Relaxed point defects in Bi2TeO6 (Cmce)

Each is one defect in a periodic cell, named by the atoms that it adds and removes. Nearby atoms may have rearranged, and its site needn't be the most stable one. Unless it was free, the lattice is the bulk crystal's, which may come from another functional.

Sn in place of one Te atom (Bi16O48SnTe7, charge -2), loosely relaxed in r2SCAN:
72
Lattice="2.6933 -8.3323 5.3858 2.6933 -8.3323 -5.3858 8.0799 8.3323 0" pbc="T T T"
Bi 5.38 -5.46 -5.303
O 9.117 -0.46 -4.219
O 4.067 -4.158 -4.032
O 6.743 -4.174 -4.033
O 3.852 -8.767 -3.673
O 5.339 -6.502 -3.053
O 8.012 1.83 -3.059
Bi 2.71 -5.499 -2.867
Bi 8.1 -5.457 -2.769
Te 5.394 -8.348 -2.676
Te 8.08 -0.018 -2.701
Bi 5.374 -2.868 -2.585
Bi 10.752 -2.875 -2.648
O 5.576 -10.17 -2.251
O 8.086 -1.843 -2.253
O 6.994 -7.917 -1.597
O 4.345 0.369 -1.638
O 9.675 0.393 -1.591
O 4.045 -12.459 -1.359
O 9.433 -4.154 -1.365
O 9.414 4.153 -1.361
O 6.732 -12.485 -1.327
O 6.738 -4.155 -1.343
O 4.031 -4.123 -1.336
O 9.665 -7.94 -1.089
O 6.99 0.413 -1.079
O 4.316 -7.938 -1.046
O 8.164 -10.163 -0.373
O 5.473 -1.833 -0.37
O 10.856 -1.827 -0.399
O 8.219 6.377 -0.399
Bi 5.374 -11.192 -0.062
Bi 8.094 -2.902 -0.062
Bi 2.587 -2.847 -0.11
Te 2.697 -8.33 0.001
Te 8.081 -8.33 0.005
Sn 0.007 0.005 -0.001
Te 5.394 -0.001 -0.006
Bi 10.867 -5.472 0.109
Bi 5.366 -5.426 0.063
Bi 8.086 2.866 0.064
O 5.285 -14.699 0.396
O 2.619 -6.501 0.396
O 8.002 -6.499 0.373
O 5.316 1.832 0.37
O 9.16 -0.393 1.048
O 6.488 -8.751 1.08
O 3.808 -0.386 1.087
O 6.728 -4.174 1.341
O 9.432 -4.207 1.336
O 6.728 4.157 1.327
O 4.047 -12.48 1.36
O 4.032 -4.177 1.368
O 9.418 4.133 1.356
O 3.802 -8.72 1.591
O 9.136 -8.703 1.634
O 6.482 -0.413 1.597
O 5.401 -6.488 2.249
O 7.898 1.841 2.252
Bi 2.704 -5.454 2.644
Bi 8.084 -5.464 2.585
Te 5.399 -8.312 2.699
Te 8.082 0.019 2.677
Bi 5.359 -2.873 2.763
Bi 10.752 -2.822 2.866
O 5.46 -10.158 3.062
O 8.138 -1.826 3.057
O 9.623 0.44 3.676
O 6.716 -4.159 4.032
O 9.396 -4.165 4.034
O 4.362 -7.86 4.215
Bi 8.061 -2.876 5.307

Sn in place of one Te atom (Bi16O48SnTe7), loosely relaxed in r2SCAN:
72
Lattice="2.6933 -8.3323 5.3858 2.6933 -8.3323 -5.3858 8.0799 8.3323 0" pbc="T T T"
Bi 5.529 -5.435 -5.312
O 9.178 0.053 -4.267
O 4.053 -4.251 -4.055
O 6.778 -4.147 -4.043
O 3.87 -8.8 -3.779
O 5.354 -6.535 -3.103
O 7.82 1.932 -2.945
Bi 8.116 -5.443 -2.76
Te 5.386 -8.366 -2.695
Bi 2.715 -5.446 -2.665
Bi 5.362 -2.868 -2.646
Bi 10.788 -2.889 -2.627
Te 8.008 0.109 -2.598
O 8.277 -1.731 -2.429
O 5.519 -10.191 -2.259
O 7 -7.951 -1.613
O 4.364 0.39 -1.632
O 9.637 0.522 -1.569
O 4.036 -4.125 -1.356
O 6.736 -4.103 -1.39
O 9.408 -4.109 -1.362
O 1.377 -4.207 -1.35
O 12.115 -4.203 -1.331
O 9.707 -7.956 -1.094
O 4.285 -7.908 -1.114
O 7.007 0.337 -0.975
O 8.2 -10.171 -0.372
O 5.46 -1.85 -0.405
O 10.852 -1.794 -0.419
O 8.073 6.22 -0.364
Bi 5.371 -11.267 -0.062
Bi 8.047 -2.838 -0.078
Te 2.71 -8.305 -0.005
Te 8.108 -8.335 -0.024
Bi 2.675 -2.898 -0.047
Te 5.368 -0.032 0.03
Bi 10.701 -5.452 0.085
Bi 5.435 -5.418 0.051
Bi 8.081 2.855 0.089
O 8.034 -6.495 0.341
O 2.665 -6.468 0.371
O 5.289 1.808 0.398
O 12.619 -7.036 0.84
O 9.183 -0.373 1.038
O 6.53 -8.768 1.077
O 3.801 -0.462 1.086
O 12.137 -4.265 1.35
O 4.052 -4.181 1.335
O 6.735 -4.125 1.309
O 9.392 -4.129 1.326
O 6.747 4.147 1.336
O 1.367 -4.214 1.355
O 3.832 -8.674 1.579
O 9.197 -8.705 1.608
O 6.489 -0.445 1.604
O 5.466 -6.463 2.216
O 7.938 1.83 2.273
Bi 2.726 -5.479 2.589
Bi 8.064 -5.439 2.59
Te 5.451 -8.286 2.654
Te 8.114 0.005 2.671
Bi 10.764 -2.906 2.799
Bi 5.355 -2.849 2.786
O 8.188 -1.838 3.038
O 5.418 -10.101 3.112
O 9.696 0.409 3.656
O 4.048 -4.182 4.048
O 9.41 -4.196 4.019
O 6.752 -4.116 4.031
O 4.39 -7.71 4.186
Sn 2.88 -8.517 5.189
Bi 8.135 -2.864 5.276
